Relaxed structures from a DFT study of gaseous ZnF(acac); name: (acetylacetonato)fluorozinc

They can include metastable forms and fragments. An ion may have rearranged or come apart. Learned potentials proposed many of the starting structures.

The neutral form of ZnF(acac) (5 C, 1 F, 7 H, 2 O and 1 Zn atoms, singlet), relaxed in ωB97X-D3(BJ):
16
pbc="F F F"
Zn -1.898 -0.896 1.508
F -3.218 -1.499 2.537
C -1.034 1.867 -1.538
C -0.835 0.779 -0.514
O -1.884 0.462 0.144
C 0.439 0.203 -0.35
C 0.771 -0.812 0.565
C 2.187 -1.326 0.626
O -0.037 -1.368 1.386
H -0.116 2.101 -2.092
H -1.396 2.772 -1.026
H -1.822 1.555 -2.24
H 1.239 0.577 -0.989
H 2.18 -2.409 0.431
H 2.573 -1.181 1.646
H 2.849 -0.826 -0.093

The cation of ZnF(acac) (5 C, 1 F, 7 H, 2 O and 1 Zn atoms, charge +1, doublet), relaxed in ωB97X-D3(BJ):
16
pbc="F F F"
Zn -1.993 -0.93 1.598
F -3.285 -1.511 2.612
C -1.022 1.96 -1.466
C -0.876 0.85 -0.482
O -1.842 0.49 0.21
C 0.444 0.204 -0.357
C 0.775 -0.902 0.561
C 2.169 -1.429 0.547
O -0.074 -1.385 1.328
H -0.321 2.772 -1.21
H -2.052 2.338 -1.466
H -0.746 1.603 -2.472
H 1.247 0.578 -0.999
H 2.271 -2.262 1.253
H 2.869 -0.619 0.815
H 2.434 -1.757 -0.472

The anion of ZnF(acac) (5 C, 1 F, 7 H, 2 O and 1 Zn atoms, charge -1, doublet), relaxed in ωB97X-D3(BJ):
16
pbc="F F F"
Zn -1.846 -0.839 1.473
F -3.205 -1.439 2.551
C 2.254 -0.21 1.371
C 0.806 -0.259 0.953
O -0.007 -0.753 1.906
C 0.4 0.181 -0.318
C -0.883 0.217 -0.893
C -1.097 0.736 -2.292
O -2.019 -0.185 -0.293
H 2.899 0.198 0.576
H 2.622 -1.221 1.633
H 2.38 0.413 2.277
H 1.206 0.553 -0.96
H -1.801 1.59 -2.29
H -1.553 -0.043 -2.933
H -0.155 1.063 -2.761
